Relaxed crystal structures

Lu2ScGe2 (P4/mbm), relaxed in r2SCAN:
{"group": "P4/mbm", "cell": {"a": 7.214, "c": 4.139}, "sites": [["Lu", "4h", 0.1734, 0.6734, 0.5], ["Sc", "2a", 0, 0, 0], ["Ge", "4g", 0.3713, 0.8713, 0]]}

La2ScGe2 (P4/mbm), relaxed in r2SCAN:
{"group": "P4/mbm", "cell": {"a": 7.588, "c": 4.56}, "sites": [["La", "4h", 0.1754, 0.6754, 0.5], ["Sc", "2a", 0, 0, 0], ["Ge", "4g", 0.3755, 0.8755, 0]]}

LuY2Ge2 (P4/mbm), relaxed in r2SCAN:
{"group": "P4/mbm", "cell": {"a": 7.476, "c": 4.253}, "sites": [["Y", "4h", 0.1726, 0.6726, 0.5], ["Lu", "2a", 0, 0, 0], ["Ge", "4g", 0.3736, 0.8736, 0]]}

Y2ScGe2 (Immm), relaxed in r2SCAN:
{"group": "Immm", "cell": {"a": 8.962, "b": 6.14, "c": 4.214}, "sites": [["Y", "4f", 0.2012, 0.5, 0], ["Sc", "2a", 0, 0, 0], ["Ge", "4h", 0, 0.2831, 0.5]]}

Y2ScGe2 (Pnma), relaxed in r2SCAN:
{"group": "Pnma", "cell": {"a": 7.554, "b": 4.225, "c": 15.287}, "sites": [["Sc", "4c", 0.0055, 0.25, 0.3932], ["Y", "4c", 0.1514, 0.25, 0.7773], ["Y", "4c", 0.8498, 0.25, 0.9419], ["Ge", "4c", 0.1365, 0.25, 0.1985], ["Ge", "4c", 0.2919, 0.25, 0.9523]]}
